Relaxed crystal structures

CdIn5O8 (F-43m), relaxed in r2SCAN:
{"group": "F-43m", "cell": {"a": 9.228}, "sites": [["Cd", "4a", 0, 0, 0], ["In", "4c", 0.25, 0.25, 0.25], ["In", "16e", 0.6258, 0.6258, 0.6258], ["O", "16e", 0.3855, 0.3855, 0.3855], ["O", "16e", 0.8617, 0.8617, 0.8617]]}

SrIn5O8 (F-43m), relaxed in r2SCAN:
{"group": "F-43m", "cell": {"a": 9.374}, "sites": [["Sr", "4a", 0, 0, 0], ["In", "4c", 0.25, 0.25, 0.25], ["In", "16e", 0.6263, 0.6263, 0.6263], ["O", "16e", 0.3862, 0.3862, 0.3862], ["O", "16e", 0.8568, 0.8568, 0.8568]]}

CaGa5O8 (F-43m), relaxed in r2SCAN:
{"group": "F-43m", "cell": {"a": 8.596}, "sites": [["Ca", "4a", 0, 0, 0], ["Ga", "4c", 0.25, 0.25, 0.25], ["Ga", "16e", 0.6271, 0.6271, 0.6271], ["O", "16e", 0.3868, 0.3868, 0.3868], ["O", "16e", 0.8564, 0.8564, 0.8564]]}

MgIn5O8 (F-43m), relaxed in r2SCAN:
{"group": "F-43m", "cell": {"a": 9.115}, "sites": [["Mg", "4a", 0, 0, 0], ["In", "4c", 0.25, 0.25, 0.25], ["In", "16e", 0.6263, 0.6263, 0.6263], ["O", "16e", 0.3855, 0.3855, 0.3855], ["O", "16e", 0.8683, 0.8683, 0.8683]]}

ZnIn5O8 (F-43m), relaxed in r2SCAN:
{"group": "F-43m", "cell": {"a": 9.1}, "sites": [["Zn", "4a", 0, 0, 0], ["In", "4c", 0.25, 0.25, 0.25], ["In", "16e", 0.6262, 0.6262, 0.6262], ["O", "16e", 0.3852, 0.3852, 0.3852], ["O", "16e", 0.8685, 0.8685, 0.8685]]}
